Relaxed structures: R32 Ni3S2(10-11) on Pmn21 Cu2CdGeS4(010)

6 cells of Ni3S2(10-11) on 2 of Cu2CdGeS4(010), with [1-10-1] along [100]; the film is strained by +4.1% and −4.7% in the plane and +0.8% along its normal. The learned potential PET-MAD placed the film on the substrate, for up to three pairs of terminations. DFT then relaxed up to 6 Å on each side of the interface, with the rest of the substrate held and the rest of the film rigid, and the same atoms of each slab alone.

The interface (16 Cd, 32 Cu, 16 Ge, 54 Ni and 100 S atoms), relaxed in r2SCAN+rVV10:
218
Lattice="0 7.665 0 -12.5565 0 0 0 0 50.4" pbc="T T F"
S -11.72 1.771 7.057
S -5.442 1.771 7.057
S -11.716 5.896 7.059
S -5.438 5.896 7.059
Cu -9.647 1.886 7.804
Cu -3.368 1.886 7.804
Cu -9.644 5.775 7.807
Cu -3.366 5.775 7.807
S -8.484 7.663 7.916
S -2.206 7.663 7.916
Ge -12.503 0 8.145
Ge -6.225 0 8.145
Cd -12.449 3.834 8.321
Cd -6.17 3.834 8.321
S -8.747 3.831 8.412
S -2.468 3.831 8.412
S -11.927 0.004 10.343
S -5.648 0.004 10.343
Cd -9.377 7.664 10.347
Cd -3.099 7.664 10.347
Ge -9.383 3.832 10.568
Ge -3.105 3.832 10.568
S -11.614 3.834 10.73
S -5.336 3.834 10.73
Cu -12.527 1.886 11.478
Cu -6.249 1.886 11.478
Cu -12.528 5.787 11.476
Cu -6.25 5.787 11.476
S -8.525 2.065 11.616
S -2.246 2.065 11.616
S -8.525 5.601 11.616
S -2.246 5.601 11.616
S -11.664 1.768 13.61
S -5.385 1.768 13.61
S -11.664 5.897 13.61
S -5.385 5.897 13.61
Cu -9.395 1.925 13.748
Cu -3.117 1.925 13.748
Cu -9.395 5.74 13.748
Cu -3.117 5.74 13.748
S -8.455 0 14.528
S -2.177 0 14.528
Ge -12.494 0 14.704
Ge -6.216 0 14.704
Cd -12.51 3.833 14.844
Cd -6.231 3.833 14.844
S -8.772 3.833 14.863
S -2.494 3.833 14.863
S -11.911 0 16.872
Cd -9.371 0 16.891
S -5.633 0 16.872
Cd -3.092 0 16.891
Ge -9.355 3.833 17.031
Ge -3.076 3.833 17.031
S -11.594 3.833 17.207
S -5.316 3.833 17.207
Cu -12.534 1.908 17.987
Cu -6.256 1.908 17.987
Cu -12.534 5.757 17.987
Cu -6.256 5.757 17.987
S -8.525 2.065 18.125
S -2.246 2.065 18.125
S -8.525 5.601 18.125
S -2.246 5.601 18.125
S -11.664 1.768 20.119
S -5.385 1.768 20.119
S -11.664 5.897 20.119
S -5.385 5.897 20.119
Cu -9.395 1.925 20.257
Cu -3.117 1.925 20.257
Cu -9.395 5.74 20.257
Cu -3.117 5.74 20.257
S -8.455 0 21.038
S -2.177 0 21.038
Ge -12.494 0 21.214
Ge -6.216 0 21.214
Cd -12.51 3.833 21.353
S -8.772 3.833 21.372
Cd -6.231 3.833 21.353
S -2.494 3.833 21.372
S -11.911 0 23.381
Cd -9.371 0 23.4
S -5.633 0 23.381
Cd -3.092 0 23.4
Ge -9.355 3.833 23.54
Ge -3.076 3.833 23.54
S -11.594 3.833 23.716
S -5.316 3.833 23.716
Cu -12.534 1.908 24.496
Cu -6.256 1.908 24.496
Cu -12.534 5.757 24.496
Cu -6.256 5.757 24.496
S -8.525 2.065 24.634
S -2.246 2.065 24.634
S -8.525 5.601 24.634
S -2.246 5.601 24.634
S -5.401 1.728 26.631
S -11.692 5.878 26.646
S -5.414 5.879 26.619
S -11.683 1.753 26.661
Cu -3.15 5.747 26.736
Cu -9.419 5.797 26.736
Cu -9.408 1.934 26.757
Cu -3.139 1.954 26.757
S -2.177 0.005 27.454
S -8.512 0.022 27.588
Cd -6.395 3.805 27.707
Ge -6.276 7.631 27.721
S -2.439 3.861 27.793
Ge -12.508 7.641 27.754
S -8.9 3.88 27.875
Cd -12.446 3.817 27.959
Cd -3.116 0.25 29.749
Ge -3.152 3.964 29.899
S -5.594 7.55 29.863
Cd -9.468 0.213 30.002
S -5.348 3.691 30.011
S -11.985 7.603 29.985
Ge -9.312 3.976 30.11
S -11.608 3.778 30.358
Cu -6.099 5.585 30.918
S -8.32 5.814 30.947
Cu -6.029 1.777 31.021
Cu -0.11 1.88 31.025
S -8.256 2.196 30.957
Cu -0.194 5.642 30.974
S -2.502 5.796 31.014
S -2.387 2.235 31.082
S -5.35 0.919 33.079
Ni -7.675 1.795 33.135
S -5.372 4.74 33.12
Ni -7.668 5.531 33.127
Ni -3.249 1.775 33.188
Ni -3.241 5.521 33.168
S -9.685 0.744 33.293
S -1.129 0.762 33.296
Ni -11.69 1.588 33.368
S -9.732 4.582 33.369
S -1.102 4.587 33.356
Ni -11.697 5.501 33.385
Ni -5.493 2.794 34.102
Ni -5.494 6.637 34.073
Ni -9.715 2.669 34.328
Ni -1.232 2.663 34.335
Ni -9.683 6.53 34.326
Ni -1.253 6.513 34.297
Ni -4.385 0.834 35.223
S -7.459 2.67 35.183
S -3.318 2.739 35.205
Ni -4.392 4.67 35.223
S -7.465 6.497 35.158
S -3.319 6.568 35.179
Ni -8.53 0.753 35.29
S -11.693 2.659 35.326
Ni -8.549 4.576 35.296
S -11.678 6.511 35.34
Ni -0.206 0.716 35.41
Ni -0.196 4.564 35.413
S -5.374 0.839 37.239
S -5.376 4.674 37.243
S -9.536 0.838 37.263
S -1.243 0.839 37.308
Ni -11.652 1.758 37.313
Ni -7.457 1.773 37.262
Ni -3.315 1.793 37.256
S -9.54 4.669 37.272
S -1.241 4.673 37.31
Ni -11.648 5.59 37.317
Ni -7.458 5.608 37.255
Ni -3.313 5.628 37.251
Ni -9.598 2.749 38.297
Ni -5.412 2.749 38.297
Ni -1.227 2.749 38.297
Ni -9.598 6.582 38.297
Ni -5.412 6.582 38.297
Ni -1.227 6.582 38.297
Ni -8.504 0.814 39.338
Ni -4.319 0.814 39.338
Ni -0.133 0.814 39.338
S -11.616 2.743 39.274
S -7.43 2.743 39.274
S -3.245 2.743 39.274
Ni -8.504 4.647 39.338
Ni -4.319 4.647 39.338
Ni -0.133 4.647 39.338
S -11.616 6.576 39.274
S -7.43 6.576 39.274
S -3.245 6.576 39.274
S -9.502 0.855 41.316
S -5.316 0.855 41.316
S -1.131 0.855 41.316
Ni -11.576 1.852 41.284
Ni -7.39 1.852 41.284
Ni -3.205 1.852 41.284
S -9.502 4.687 41.316
S -5.316 4.687 41.316
S -1.131 4.687 41.316
Ni -11.576 5.685 41.284
Ni -7.39 5.685 41.284
Ni -3.205 5.685 41.284
Ni -9.535 2.744 42.376
Ni -5.349 2.744 42.376
Ni -1.164 2.744 42.376
Ni -9.535 6.576 42.376
Ni -5.349 6.576 42.376
Ni -1.164 6.576 42.376
Ni -12.524 0.773 43.246
Ni -8.339 0.773 43.246
Ni -4.153 0.773 43.246
Ni -12.524 4.606 43.246
Ni -8.339 4.606 43.246
Ni -4.153 4.606 43.246
S -11.588 2.695 43.361
S -7.403 2.695 43.361
S -3.217 2.695 43.361
S -11.588 6.528 43.361
S -7.403 6.528 43.361
S -3.217 6.528 43.361

The strained slab of R32 Ni3S2(10-11) alone (54 Ni and 36 S atoms), relaxed in r2SCAN+rVV10:
90
Lattice="0 7.665 0 -12.5565 0 0 0 0 24" pbc="T T F"
S -9.52 0.828 6.912
S -5.335 0.827 6.912
S -1.149 0.828 6.912
S -9.521 4.66 6.912
S -5.335 4.66 6.912
S -1.149 4.66 6.912
Ni -11.616 1.611 7.078
Ni -7.43 1.612 7.078
Ni -3.245 1.611 7.078
Ni -11.616 5.444 7.078
Ni -7.431 5.443 7.078
Ni -3.245 5.444 7.078
Ni -9.595 2.728 7.953
Ni -5.409 2.728 7.953
Ni -1.224 2.727 7.952
Ni -9.595 6.56 7.952
Ni -5.41 6.56 7.953
Ni -1.224 6.56 7.953
S -11.649 2.706 8.974
S -7.463 2.706 8.974
S -3.278 2.706 8.974
S -11.649 6.538 8.974
S -7.464 6.538 8.974
S -3.278 6.538 8.974
Ni -8.557 0.77 9.057
Ni -4.372 0.77 9.057
Ni -0.186 0.77 9.057
Ni -8.557 4.603 9.057
Ni -4.372 4.603 9.057
Ni -0.186 4.603 9.057
S -9.561 0.855 11.006
S -5.375 0.855 11.006
S -1.19 0.855 11.006
Ni -11.649 1.792 11.011
Ni -7.463 1.792 11.011
Ni -3.278 1.792 11.011
S -9.561 4.687 11.006
S -5.375 4.687 11.006
S -1.19 4.687 11.006
Ni -11.649 5.625 11.011
Ni -7.463 5.625 11.011
Ni -3.277 5.624 11.011
Ni -9.582 2.766 12.032
Ni -5.396 2.766 12.032
Ni -1.211 2.766 12.032
Ni -9.582 6.599 12.032
Ni -5.396 6.599 12.032
Ni -1.211 6.599 12.032
S -11.6 2.76 13.009
S -7.414 2.76 13.009
S -3.229 2.76 13.009
S -11.6 6.592 13.009
S -7.414 6.592 13.009
S -3.229 6.592 13.009
Ni -8.488 0.831 13.073
Ni -4.303 0.831 13.073
Ni -0.117 0.831 13.073
Ni -8.488 4.663 13.073
Ni -4.303 4.663 13.073
Ni -0.117 4.663 13.073
Ni -11.56 1.869 15.019
Ni -7.374 1.869 15.019
Ni -3.189 1.869 15.019
Ni -11.56 5.701 15.019
Ni -7.374 5.701 15.019
Ni -3.189 5.701 15.019
S -9.486 0.871 15.051
S -5.301 0.871 15.051
S -1.115 0.871 15.051
S -9.486 4.704 15.051
S -5.301 4.704 15.051
S -1.115 4.704 15.051
Ni -9.519 2.76 16.11
Ni -5.333 2.76 16.11
Ni -1.148 2.76 16.11
Ni -9.519 6.593 16.11
Ni -5.333 6.593 16.11
Ni -1.148 6.593 16.11
Ni -12.508 0.79 16.981
Ni -8.323 0.79 16.981
Ni -4.137 0.79 16.981
Ni -12.508 4.622 16.981
Ni -8.323 4.622 16.981
Ni -4.137 4.622 16.981
S -11.572 2.712 17.096
S -7.387 2.712 17.096
S -3.201 2.712 17.096
S -11.572 6.544 17.096
S -7.387 6.544 17.096
S -3.201 6.544 17.096
